Relaxed structures from a DFT study of Mo on Si's site in SiC (P63mc)

They can include metastable forms and reference structures, such as a clean host or a free molecule. Learned potentials proposed many of the starting structures, and made any amorphous part.

A periodic cell (C200MoSi199, net moment 2 μB), relaxed in r2SCAN:
400
Lattice="15.3893 0 0 -7.6947 13.3275 0 0 0 20.1545" pbc="T T T"
Si 0 0 0
Si 3.077 0 0
Si 6.155 0 0
Si 9.233 0.001 -0.001
Si 12.31 0.001 -0.001
Si -1.54 2.666 0
Si 1.539 2.666 0
Si 4.616 2.666 0
Si 7.695 2.666 0
Si 10.772 2.666 -0.001
Si -3.079 5.331 -0.001
Si -0.001 5.332 -0.001
Si 3.077 5.332 -0.002
Si 6.156 5.332 -0.001
Si 9.233 5.331 -0.001
Si -4.617 7.996 0
Si -1.54 7.996 -0.001
Si 1.538 7.997 -0.001
Si 4.616 7.997 -0.001
Si 7.694 7.996 -0.001
Si -6.156 10.663 0
Si -3.078 10.663 0
Si 0 10.662 -0.002
Si 3.077 10.662 -0.001
Si 6.155 10.662 -0.002
C 0 0 1.89
C 3.077 0 1.89
C 6.155 0 1.89
C 9.234 0.001 1.887
C 12.31 0.001 1.887
C -1.54 2.666 1.889
C 1.539 2.666 1.89
C 4.616 2.666 1.89
C 7.695 2.666 1.889
C 10.772 2.666 1.889
C -3.079 5.331 1.889
C -0.001 5.332 1.887
C 3.077 5.333 1.886
C 6.156 5.332 1.888
C 9.233 5.331 1.889
C -4.617 7.996 1.889
C -1.539 7.996 1.887
C 1.539 7.997 1.888
C 4.616 7.997 1.888
C 7.694 7.996 1.887
C -6.156 10.663 1.89
C -3.078 10.663 1.89
C 0 10.662 1.886
C 3.077 10.662 1.887
C 6.154 10.662 1.886
Si -0.002 1.778 2.518
Si 3.077 1.776 2.521
Si 6.156 1.778 2.518
Si 9.233 1.777 2.519
Si 12.311 1.777 2.519
Si -1.54 4.443 2.519
Si 1.539 4.445 2.516
Si 4.616 4.445 2.516
Si 7.694 4.443 2.519
Si 10.772 4.443 2.519
Si -3.078 7.108 2.519
Si 0 7.109 2.517
Si 3.077 7.109 2.518
Si 6.155 7.109 2.517
Si 9.233 7.108 2.519
Si -4.617 9.773 2.518
Si -1.538 9.773 2.516
Si 1.539 9.774 2.518
Si 4.616 9.774 2.518
Si 7.692 9.773 2.516
Si -6.155 12.44 2.521
Si -3.08 12.44 2.521
Si 0.001 12.438 2.516
Si 3.077 12.439 2.517
Si 6.154 12.438 2.516
C -0.002 1.778 4.412
C 3.077 1.776 4.42
C 6.156 1.778 4.412
C 9.233 1.777 4.414
C 12.311 1.777 4.414
C -1.539 4.443 4.414
C 1.539 4.447 4.409
C 4.616 4.447 4.409
C 7.694 4.443 4.414
C 10.772 4.443 4.415
C -3.078 7.108 4.414
C 0 7.109 4.412
C 3.077 7.109 4.413
C 6.154 7.109 4.412
C 9.233 7.108 4.414
C -4.617 9.773 4.412
C -1.536 9.772 4.409
C 1.539 9.773 4.413
C 4.615 9.773 4.413
C 7.691 9.772 4.409
C -6.155 12.44 4.42
C -3.079 12.44 4.42
C 0.003 12.437 4.409
C 3.077 12.438 4.412
C 6.152 12.437 4.409
Si 6.162 -0.001 5.03
Si 9.235 -0.001 5.035
Si 12.309 -0.001 5.035
Si 15.382 -0.001 5.03
Si -1.54 2.666 5.037
Si 1.537 2.672 5.03
Si 4.618 2.672 5.03
Si 7.695 2.666 5.037
Si 10.772 2.666 5.038
Si -3.078 5.331 5.038
Si 0 5.333 5.035
Si 3.077 5.333 5.035
Si 6.155 5.333 5.035
Si 9.233 5.332 5.038
Si -4.617 7.996 5.037
Si -1.538 7.996 5.035
Si 1.539 7.997 5.036
Si 4.616 7.997 5.036
Si 7.692 7.996 5.035
Si -3.074 10.658 5.03
Si 0.001 10.661 5.035
Si 3.077 10.662 5.036
Si 6.153 10.661 5.035
Si 9.228 10.658 5.03
Si 3.077 0 5.051
C -1.54 2.666 6.928
C 1.535 2.679 6.913
C 4.619 2.679 6.913
C 7.695 2.666 6.928
C 10.772 2.666 6.927
C -3.078 5.332 6.927
C -0.001 5.335 6.924
C 3.077 5.333 6.925
C 6.155 5.335 6.924
C 9.233 5.332 6.927
C -4.617 7.996 6.928
C -1.536 7.995 6.924
C 1.539 7.997 6.926
C 4.616 7.997 6.926
C 7.691 7.995 6.924
C -3.068 10.653 6.913
C 0.001 10.661 6.925
C 3.077 10.662 6.926
C 6.154 10.661 6.925
C 9.223 10.653 6.913
C -1.526 13.324 6.913
C 1.542 13.326 6.924
C 4.613 13.326 6.924
C 7.681 13.324 6.913
C 3.077 0 6.973
Si 1.502 0.91 7.537
Si 4.653 0.91 7.537
Si -4.617 11.509 7.537
Si 7.703 0.888 7.556
Si 10.772 0.888 7.557
Si 13.841 0.888 7.556
Si -0.004 3.562 7.556
Si 3.077 3.556 7.553
Si 6.159 3.562 7.556
Si 9.234 3.555 7.558
Si 12.31 3.555 7.558
Si -1.539 6.22 7.557
Si 1.538 6.221 7.557
Si 4.616 6.221 7.557
Si 7.693 6.22 7.557
Si 10.772 6.219 7.558
Si -3.073 8.879 7.556
Si 0.001 8.885 7.557
Si 3.077 8.885 7.557
Si 6.154 8.885 7.557
Si 9.228 8.879 7.556
Si -1.538 11.55 7.553
Si 1.54 11.55 7.557
Si 4.615 11.55 7.557
Si 7.692 11.55 7.553
C 1.392 0.973 9.402
C 4.762 0.973 9.402
C -4.617 11.382 9.402
C 7.725 0.89 9.452
C 10.772 0.89 9.452
C 13.819 0.89 9.452
C -0.017 3.58 9.452
C 3.077 3.557 9.452
C 6.172 3.58 9.452
C 9.236 3.556 9.453
C 12.308 3.556 9.453
C -1.54 6.219 9.452
C 1.538 6.223 9.453
C 4.616 6.223 9.453
C 7.695 6.219 9.452
C 10.772 6.216 9.453
C -3.064 8.858 9.452
C 0.002 8.884 9.453
C 3.077 8.885 9.453
C 6.153 8.884 9.453
C 9.219 8.858 9.452
C -1.538 11.55 9.452
C 1.541 11.55 9.453
C 4.614 11.55 9.453
C 7.692 11.55 9.452
Mo 3.077 0 9.986
Si 6.197 0.002 10.082
Si 9.245 -0.001 10.079
Si 12.299 -0.001 10.079
Si 15.347 0.002 10.082
Si 1.516 2.701 10.082
Si 4.638 2.701 10.082
Si 7.7 2.669 10.076
Si 10.772 2.666 10.077
Si 13.844 2.669 10.076
Si -3.079 5.331 10.077
Si -0.005 5.343 10.079
Si 3.077 5.336 10.077
Si 6.16 5.343 10.079
Si 9.233 5.331 10.077
Si -1.532 7.987 10.079
Si 1.54 7.998 10.077
Si 4.615 7.998 10.077
Si 7.687 7.987 10.079
Si 10.772 7.99 10.076
Si -3.059 10.626 10.082
Si 9.213 10.626 10.082
Si 0.003 10.66 10.077
Si 3.077 10.661 10.077
Si 6.151 10.66 10.077
C 6.16 -0.001 11.97
C 9.236 -0.001 11.968
C 12.308 -0.001 11.968
C 15.383 -0.001 11.97
C -1.54 2.666 11.966
C 1.537 2.671 11.97
C 4.618 2.671 11.97
C 7.695 2.666 11.966
C 10.772 2.666 11.966
C -3.078 5.331 11.966
C -0.001 5.334 11.968
C 3.077 5.333 11.967
C 6.155 5.334 11.969
C 9.233 5.331 11.966
C -4.617 7.996 11.966
C -1.537 7.995 11.969
C 1.539 7.997 11.967
C 4.616 7.997 11.967
C 7.691 7.995 11.969
C -3.075 10.658 11.97
C 0.001 10.662 11.967
C 3.077 10.662 11.967
C 6.154 10.662 11.967
C 9.23 10.658 11.97
C 3.077 0 12.058
Si -0.001 1.778 12.598
Si 3.077 1.786 12.612
Si 6.156 1.778 12.598
Si 9.234 1.777 12.597
Si 12.31 1.777 12.597
Si -1.539 4.444 12.597
Si 1.537 4.447 12.601
Si 4.617 4.447 12.601
Si 7.694 4.444 12.597
Si 10.772 4.443 12.596
Si -3.078 7.108 12.597
Si 0 7.109 12.6
Si 3.077 7.109 12.598
Si 6.154 7.109 12.6
Si 9.232 7.108 12.597
Si -4.617 9.773 12.598
Si -1.537 9.771 12.601
Si 1.539 9.773 12.598
Si 4.615 9.774 12.598
Si 7.691 9.771 12.601
Si -6.164 12.435 12.612
Si -3.071 12.435 12.612
Si 0.003 12.439 12.601
Si 3.077 12.438 12.6
Si 6.151 12.439 12.601
C 0 1.777 14.495
C 3.077 1.787 14.507
C 6.154 1.777 14.495
C 9.233 1.777 14.493
C 12.311 1.777 14.493
C -1.539 4.443 14.493
C 1.538 4.445 14.496
C 4.617 4.445 14.496
C 7.694 4.443 14.493
C 10.772 4.443 14.492
C -3.078 7.108 14.493
C 0 7.109 14.495
C 3.077 7.109 14.494
C 6.155 7.109 14.495
C 9.233 7.108 14.493
C -4.617 9.775 14.495
C -1.538 9.772 14.496
C 1.539 9.774 14.494
C 4.616 9.774 14.494
C 7.692 9.772 14.496
C -6.165 12.435 14.508
C -3.07 12.435 14.508
C 0.002 12.439 14.496
C 3.077 12.439 14.495
C 6.153 12.439 14.496
Si 3.077 0 15.115
Si 6.158 0 15.122
Si 9.234 0.001 15.117
Si 12.31 0.001 15.117
Si 15.386 0 15.122
Si -1.539 2.666 15.116
Si 1.537 2.669 15.122
Si 4.617 2.669 15.122
Si 7.694 2.666 15.116
Si 10.772 2.666 15.116
Si -3.079 5.331 15.116
Si -0.001 5.332 15.117
Si 3.077 5.332 15.118
Si 6.156 5.332 15.117
Si 9.233 5.331 15.116
Si -4.617 7.997 15.116
Si -1.539 7.996 15.117
Si 1.539 7.997 15.117
Si 4.616 7.997 15.117
Si 7.694 7.996 15.117
Si -3.076 10.66 15.122
Si 0 10.662 15.118
Si 3.077 10.662 15.117
Si 6.154 10.662 15.118
Si 9.231 10.66 15.122
C -0.002 0.001 17.01
C 3.077 0 17.007
C 6.157 0.001 17.01
C 9.233 0.001 17.006
C 12.311 0.001 17.006
C -1.54 2.666 17.006
C 1.537 2.667 17.01
C 4.618 2.667 17.01
C 7.694 2.666 17.006
C 10.772 2.666 17.005
C -3.079 5.331 17.005
C -0.001 5.331 17.006
C 3.077 5.332 17.007
C 6.156 5.331 17.006
C 9.233 5.331 17.005
C -4.617 7.997 17.006
C -1.54 7.996 17.006
C 1.538 7.997 17.006
C 4.616 7.997 17.006
C 7.694 7.996 17.006
C -6.156 10.661 17.01
C -3.078 10.661 17.01
C 0 10.662 17.007
C 3.077 10.662 17.006
C 6.155 10.662 17.007
Si 1.538 0.889 17.637
Si 4.616 0.889 17.637
Si 7.695 0.89 17.638
Si 10.772 0.889 17.636
Si 13.849 0.89 17.638
Si -0.001 3.555 17.638
Si 3.077 3.555 17.637
Si 6.156 3.555 17.638
Si 9.233 3.555 17.635
Si 12.311 3.555 17.635
Si -1.54 6.22 17.636
Si 1.538 6.22 17.636
Si 4.617 6.22 17.636
Si 7.695 6.22 17.636
Si 10.772 6.22 17.635
Si -3.079 8.885 17.638
Si -0.001 8.885 17.636
Si 3.077 8.885 17.636
Si 6.155 8.885 17.636
Si 9.233 8.885 17.638
Si -4.617 11.551 17.637
Si -1.539 11.551 17.637
Si 1.539 11.551 17.636
Si 4.616 11.551 17.636
Si 7.694 11.551 17.637
C 1.539 0.889 19.533
C 4.616 0.889 19.533
C 7.694 0.889 19.533
C 10.772 0.89 19.531
C 13.85 0.889 19.533
C -0.001 3.554 19.533
C 3.077 3.555 19.532
C 6.156 3.554 19.533
C 9.233 3.555 19.531
C 12.311 3.555 19.531
C -1.54 6.22 19.531
C 1.538 6.22 19.531
C 4.617 6.22 19.531
C 7.695 6.22 19.531
C 10.772 6.22 19.531
C -3.079 8.885 19.533
C -0.001 8.885 19.531
C 3.077 8.885 19.531
C 6.155 8.885 19.531
C 9.233 8.885 19.533
C -4.617 11.551 19.533
C -1.539 11.551 19.532
C 1.539 11.551 19.531
C 4.616 11.551 19.531
C 7.694 11.551 19.532
